Relaxed point defects in La3IrIn5 (P-62m)

Each is one defect in a periodic cell, named by the atoms that it adds and removes. Nearby atoms may have rearranged, and its site needn't be the most stable one. Unless it was free, the lattice is the bulk crystal's, which may come from another functional.

One In vacancy (In29Ir6La18), relaxed in r2SCAN:
53
Lattice="0 0 9.4702 11.5104 6.6455 0 -11.5104 6.6455 0" pbc="T T T"
La 1.466 2.575 0.064
La -2.339 4.088 0.064
La 0.874 6.627 0.064
In -0.862 1.572 2.368
In -7.674 4.43 2.368
In 7.674 4.43 2.368
In -4.737 5.092 2.368
In 2.906 5.113 2.368
In -9.715 6.643 2.368
In -2.045 6.606 2.368
In 5.593 6.623 2.368
In -4.695 8.177 2.368
In 2.942 8.202 2.368
In 7.664 8.822 2.368
In -7.635 8.871 2.368
In -0.029 8.889 2.368
In -0.897 11.782 2.368
La 1.466 2.575 4.671
La -2.339 4.088 4.671
La 5.309 4.095 4.738
La -6.795 6.648 4.738
Ir -3.846 6.615 4.743
La 0.874 6.627 4.671
La 8.565 6.645 4.738
Ir -11.479 6.652 4.743
Ir 3.815 6.669 4.743
La -2.364 9.196 4.738
La 5.318 9.206 4.738
La 1.477 10.728 4.738
In -0.871 1.556 7.103
In -3.806 2.23 7.103
In 3.808 2.235 7.103
In -7.674 4.43 7.103
In 0 4.43 7.103
In 7.674 4.43 7.103
In -4.714 5.076 7.103
In 2.925 5.113 7.103
In -2.054 6.622 7.103
In -9.713 6.67 7.103
In 5.614 6.658 7.103
In -4.737 8.178 7.103
In 2.916 8.19 7.103
In -0.003 8.826 7.103
In -0.877 11.745 7.103
La 5.309 4.095 9.467
La -6.795 6.648 9.467
Ir -3.846 6.615 9.462
La 8.565 6.645 9.467
Ir -11.479 6.652 9.462
Ir 3.815 6.669 9.462
La -2.364 9.196 9.467
La 5.318 9.206 9.467
La 1.477 10.728 9.467
